Relaxed structures: Fm-3m Ag(100) on I4/mmm CaO2(001)

5 cells of Ag(100) on 4 of CaO2(001), with [031] along [100]; the film is strained by +1.4% and +1.4% in the plane and −2.0% along its normal. The learned potential PET-MAD placed the film on the substrate, for up to three pairs of terminations. DFT then relaxed up to 6 Å on each side of the interface, with the rest of the substrate held and the rest of the film rigid, and the same atoms of each slab alone.

The slab of I4/mmm CaO2(001) alone (24 Ca and 48 O atoms), relaxed in r2SCAN+rVV10:
72
Lattice="6.5462 0 0 0 6.5462 0 0 0 32" pbc="T T F"
O 3.271 3.264 6.92
O 6.544 3.264 6.92
O 3.271 6.537 6.92
O 6.544 6.537 6.92
Ca 1.634 1.629 7.742
Ca 4.907 1.629 7.742
Ca 1.634 4.902 7.742
Ca 4.907 4.902 7.742
O 0 3.267 8.429
O 3.273 3.267 8.429
O 0 6.54 8.429
O 3.273 6.54 8.429
O 1.622 1.641 10.282
O 4.895 1.641 10.282
O 1.622 4.914 10.282
O 4.895 4.914 10.282
Ca 3.264 0.001 11.044
Ca 6.537 0.001 11.044
Ca 3.264 3.274 11.044
Ca 6.537 3.274 11.044
O 1.637 1.637 11.779
O 4.91 1.637 11.779
O 1.637 4.91 11.779
O 4.91 4.91 11.779
O 0 0 13.593
O 3.273 0 13.593
O 0 3.273 13.593
O 3.273 3.273 13.593
Ca 1.637 1.637 14.345
Ca 4.91 1.637 14.345
Ca 1.637 4.91 14.345
Ca 4.91 4.91 14.345
O 0 0 15.096
O 3.273 0 15.096
O 0 3.273 15.096
O 3.273 3.273 15.096
O 1.637 1.637 16.91
O 4.91 1.637 16.91
O 1.637 4.91 16.91
O 4.91 4.91 16.91
Ca 0 0 17.662
Ca 3.273 0 17.662
Ca 0 3.273 17.662
Ca 3.273 3.273 17.662
O 1.637 1.637 18.413
O 4.91 1.637 18.413
O 1.637 4.91 18.413
O 4.91 4.91 18.413
O 0 0 20.227
O 3.273 0 20.227
O 0 3.273 20.227
O 3.273 3.273 20.227
Ca 1.643 1.609 20.988
Ca 4.916 1.607 20.986
Ca 1.641 4.883 20.988
Ca 4.914 4.88 20.993
O 0.013 3.217 21.717
O 3.286 3.215 21.717
O 0.009 6.492 21.716
O 3.282 6.489 21.718
O 1.64 4.888 23.55
O 4.914 4.916 23.549
O 1.624 1.615 23.551
O 4.897 1.643 23.551
Ca 3.27 3.264 24.243
Ca 6.543 3.262 24.246
Ca 3.271 6.537 24.247
Ca 6.545 6.536 24.243
O 1.648 1.634 25.055
O 4.922 1.602 25.056
O 1.629 4.907 25.055
O 4.902 4.875 25.054
